Relaxed structures from a DFT study of the Σ59 (7-13)[11-2] symmetric tilt grain boundary in CsCl-type RuAl

They can include metastable forms and reference structures, such as a clean host or a free molecule. Learned potentials proposed many of the starting structures, and made any amorphous part.

The cleaved cell (60 Al and 60 Ru atoms, net moment 8.4 μB), relaxed in r2SCAN:
120
Lattice="7.3069 0 0 1.2178 9.3542 0 0 0 36.9242" pbc="T T F"
Ru 3.889 2.57 6.953
Al 8.348 8.517 7.136
Ru 5.034 5.042 7.315
Al 1.239 1.849 7.403
Ru 6.065 7.581 7.581
Al 2.457 4.513 7.779
Ru 6.052 1.264 7.86
Ru 7.261 3.907 8.225
Al 3.619 7.13 8.185
Al 3.721 0.424 8.476
Ru 1.181 6.508 8.616
Ru 2.484 9.24 9.005
Al 4.96 3.222 9.086
Ru 2.524 2.557 9.407
Al 6.135 5.902 9.428
Al 7.33 8.612 9.667
Ru 3.696 5.265 9.867
Al 7.369 1.945 10.029
Ru 4.903 7.962 10.25
Al 1.266 4.597 10.398
Ru 4.933 1.279 10.648
Al 2.472 7.33 10.792
Ru 6.179 3.996 11.086
Al 2.485 0.674 11.197
Ru 7.384 6.691 11.449
Al 3.698 3.341 11.589
Ru 0.061 0.021 11.789
Al 4.928 6.074 12
Ru 1.284 2.728 12.171
Al 6.149 8.745 12.385
Ru 2.473 5.405 12.52
Al 6.183 2.067 12.791
Ru 3.724 8.126 12.945
Al 7.401 4.788 13.208
Ru 3.732 1.464 13.344
Al 1.306 7.459 13.571
Ru 4.941 4.135 13.68
Al 1.298 0.816 13.911
Ru 6.155 6.856 14.176
Al 2.519 3.528 14.335
Ru 6.174 0.16 14.533
Al 3.647 6.172 14.567
Ru 7.439 2.876 14.935
Al 4.98 8.997 15.094
Al 4.993 2.257 15.446
Ru 1.266 5.576 15.427
Ru 2.579 8.238 15.699
Al 6.147 4.8 15.759
Ru 2.501 1.582 16.103
Al 7.453 7.73 16.295
Ru 3.745 4.429 16.407
Al 7.357 1.001 16.513
Ru 4.999 6.95 16.599
Al 1.434 3.599 17.275
Al 2.481 6.414 17.605
Ru 5.041 0.259 17.703
Al 3.915 2.47 17.8
Ru 6.27 3.054 17.799
Al 3.721 9.018 17.78
Ru 7.28 5.663 17.867
Ru 4.842 6.813 18.883
Al 7.224 0.96 19.085
Ru 3.478 4.469 19.193
Al 7.256 7.737 19.275
Ru 2.36 1.59 19.407
Al 5.975 4.734 19.805
Ru 2.434 8.133 19.782
Ru 1.272 5.415 19.961
Al 4.873 2.209 20.156
Al 4.824 8.92 20.407
Ru 7.314 2.851 20.654
Ru 6.042 0.112 21.038
Al 3.587 6.178 21.035
Al 2.405 3.405 21.306
Ru 6.059 6.803 21.375
Al 1.182 0.744 21.606
Ru 4.814 4.093 21.873
Al 1.186 7.383 21.97
Ru 3.61 1.374 22.192
Al 7.267 4.741 22.386
Ru 3.605 8.075 22.597
Al 6.045 2.035 22.785
Ru 2.365 5.345 23.018
Al 6.035 8.681 23.185
Ru 1.15 2.656 23.397
Al 4.849 6.025 23.551
Ru 8.464 9.323 23.74
Al 3.597 3.262 23.96
Ru 7.257 6.63 24.142
Al 2.378 0.598 24.341
Ru 6.032 3.932 24.551
Al 2.373 7.285 24.721
Ru 4.816 1.233 24.939
Al 1.14 4.56 25.121
Ru 4.813 7.899 25.319
Al 7.231 1.864 25.528
Ru 3.62 5.219 25.637
Al 7.24 8.542 25.897
Ru 2.378 2.491 26.073
Al 6.009 5.825 26.313
Ru 2.354 9.166 26.464
Al 4.819 3.129 26.679
Ru 1.12 6.478 26.838
Al 3.559 0.465 27.073
Ru 7.27 3.773 27.291
Al 3.559 7.123 27.412
Al 2.405 4.455 27.622
Ru 6.032 1.066 27.741
Ru 6.017 7.756 28.079
Al 1.141 1.692 28.184
Ru 4.737 5.015 28.481
Al 1.147 8.302 28.583
Ru 3.472 2.476 28.867
Al 7.139 5.691 28.921
Ru 3.494 9.007 29.204
Al 6.005 3.026 29.301
Ru 2.297 6.147 29.493
Al 4.582 0.372 29.606
Ru 1.4 3.776 29.784
Al 4.614 6.989 29.971

The cleaved cell (60 Al and 60 Ru atoms, net moment 8.7 μB), relaxed in r2SCAN:
120
Lattice="7.3069 0 0 1.2178 9.3542 0 0 0 36.9242" pbc="T T F"
Al 8.399 8.455 6.768
Ru 5.179 5.243 6.966
Al 1.055 1.833 7.13
Ru 6.083 7.607 7.252
Al 2.487 4.496 7.436
Ru 6.059 1.115 7.536
Al 3.617 7.162 7.821
Ru 7.257 3.94 7.865
Al 3.718 0.408 8.163
Ru 1.218 6.483 8.259
Al 4.935 3.156 8.568
Ru 2.494 9.223 8.663
Ru 2.513 2.529 8.989
Al 6.194 5.918 9.125
Al 7.347 8.588 9.333
Ru 3.752 5.242 9.451
Al 7.343 1.924 9.675
Ru 4.907 7.943 9.909
Al 1.287 4.584 10.036
Ru 4.926 1.274 10.284
Al 2.486 7.295 10.426
Ru 6.17 3.961 10.683
Al 2.494 0.659 10.839
Ru 7.404 6.681 11.12
Al 3.707 3.327 11.188
Ru 1.289 9.349 11.438
Al 4.939 6.04 11.635
Ru 1.294 2.71 11.802
Al 6.153 8.743 12.025
Ru 2.485 5.382 12.15
Al 6.189 2.05 12.417
Ru 3.735 8.102 12.582
Al 7.399 4.757 12.826
Ru 3.734 1.455 12.985
Al 1.322 7.439 13.227
Ru 4.943 4.11 13.306
Al 1.308 0.796 13.548
Ru 6.163 6.838 13.81
Al 2.522 3.509 13.965
Ru 6.181 0.143 14.17
Al 3.655 6.151 14.199
Ru 7.445 2.857 14.56
Al 4.988 8.978 14.729
Al 5 2.237 15.082
Ru 1.272 5.552 15.064
Ru 2.586 8.218 15.341
Al 6.15 4.78 15.382
Ru 2.506 1.561 15.738
Al 7.455 7.712 15.93
Ru 3.751 4.41 16.034
Al 7.363 0.987 16.147
Ru 4.999 6.927 16.236
Al 1.444 3.574 16.915
Al 2.488 6.393 17.242
Ru 5.045 0.243 17.334
Al 3.92 2.455 17.433
Ru 6.275 3.043 17.429
Al 3.729 9.002 17.417
Ru 7.286 5.638 17.494
Ru 4.847 6.803 18.522
Al 7.224 0.947 18.717
Ru 3.483 4.452 18.826
Al 7.256 7.717 18.907
Ru 2.361 1.577 19.038
Al 5.975 4.723 19.441
Ru 2.432 8.121 19.41
Ru 1.27 5.405 19.595
Al 4.87 2.197 19.792
Al 4.82 8.909 20.047
Ru 7.309 2.837 20.286
Ru 6.039 0.099 20.666
Al 3.582 6.165 20.669
Al 2.4 3.395 20.935
Ru 6.052 6.791 21.011
Al 1.177 0.731 21.239
Ru 4.806 4.081 21.508
Al 1.186 7.373 21.594
Ru 3.603 1.367 21.829
Al 7.262 4.727 22.014
Ru 3.603 8.064 22.232
Al 6.04 2.019 22.415
Ru 2.357 5.332 22.651
Al 6.031 8.676 22.812
Ru 1.143 2.648 23.024
Al 4.828 6.003 23.2
Ru 8.459 9.309 23.372
Al 3.587 3.261 23.602
Ru 7.256 6.622 23.752
Al 2.369 0.597 23.975
Ru 6.024 3.916 24.171
Al 2.376 7.267 24.353
Ru 4.806 1.227 24.571
Al 1.132 4.546 24.764
Ru 4.809 7.893 24.938
Al 7.225 1.854 25.158
Ru 3.601 5.195 25.321
Al 7.235 8.53 25.528
Ru 2.366 2.493 25.721
Al 6.035 5.836 25.881
Ru 2.347 9.161 26.09
Al 4.792 3.113 26.323
Ru 1.136 6.465 26.469
Al 3.559 0.421 26.685
Ru 7.214 3.764 26.915
Al 3.563 7.122 27.039
Ru 6.011 1.068 27.367
Al 2.368 4.427 27.366
Ru 6.023 7.703 27.713
Al 1.14 1.686 27.818
Ru 4.785 5.034 28.082
Al 1.126 8.348 28.182
Ru 3.513 2.386 28.539
Al 7.22 5.67 28.56
Ru 3.502 8.981 28.825
Al 6.001 2.999 29.03
Al 4.607 0.298 29.245
Ru 2.339 6.25 29.181
Ru 1.245 3.679 29.464
Al 4.658 6.984 29.663
Ru 3.613 4.321 30.156
